Relaxed crystal structures

Nb2AlC (P63/mmc), relaxed in PBE:
{"group": "P6_3/mmc", "cell": {"a": 3.117, "c": 13.947}, "sites": [["Nb", "4f", "1/3", "2/3", 0.089], ["Al", "2d", "1/3", "2/3", 0.75], ["C", "2a", 0, 0, 0]]}

Sc3AlC (Pm-3m), relaxed in PBE:
{"group": "Pm-3m", "cell": {"a": 4.508}, "sites": [["Sc", "3c", 0, 0.5, 0.5], ["Al", "1a", 0, 0, 0], ["C", "1b", 0.5, 0.5, 0.5]]}

Sc3InC (Pm-3m), relaxed in PBE:
{"group": "Pm-3m", "cell": {"a": 4.553}, "sites": [["Sc", "3c", 0, 0.5, 0.5], ["In", "1a", 0, 0, 0], ["C", "1b", 0.5, 0.5, 0.5]]}

Sc3PbC (Pm-3m), relaxed in PBE:
{"group": "Pm-3m", "cell": {"a": 4.56}, "sites": [["Sc", "3c", 0, 0.5, 0.5], ["Pb", "1a", 0, 0, 0], ["C", "1b", 0.5, 0.5, 0.5]]}

Sc3TlC (Pm-3m), relaxed in PBE:
{"group": "Pm-3m", "cell": {"a": 4.552}, "sites": [["Sc", "3c", 0, 0.5, 0.5], ["Tl", "1a", 0, 0, 0], ["C", "1b", 0.5, 0.5, 0.5]]}

Y3PbC (Pm-3m), relaxed in PBE:
{"group": "Pm-3m", "cell": {"a": 4.918}, "sites": [["Y", "3c", 0, 0.5, 0.5], ["Pb", "1a", 0, 0, 0], ["C", "1b", 0.5, 0.5, 0.5]]}

Zr5Pb3C (P63/mcm), relaxed in PBE:
{"group": "P6_3/mcm", "cell": {"a": 8.639, "c": 5.915}, "sites": [["Zr", "4d", "1/3", "2/3", 0], ["Zr", "6g", 0.2132, 0, 0.25], ["Pb", "6g", 0.5968, 0, 0.25], ["C", "2b", 0, 0, 0]]}

Sc3CBi (Pm-3m), relaxed in PBE:
{"group": "Pm-3m", "cell": {"a": 4.574}, "sites": [["Sc", "3c", 0, 0.5, 0.5], ["Bi", "1a", 0, 0, 0], ["C", "1b", 0.5, 0.5, 0.5]]}

Sc5Pb3C (P63/mcm), relaxed in PBE:
{"group": "P6_3/mcm", "cell": {"a": 8.648, "c": 6.08}, "sites": [["Sc", "4d", "1/3", "2/3", 0], ["Sc", "6g", 0.2032, 0, 0.25], ["Pb", "6g", 0.5948, 0, 0.25], ["C", "2b", 0, 0, 0]]}
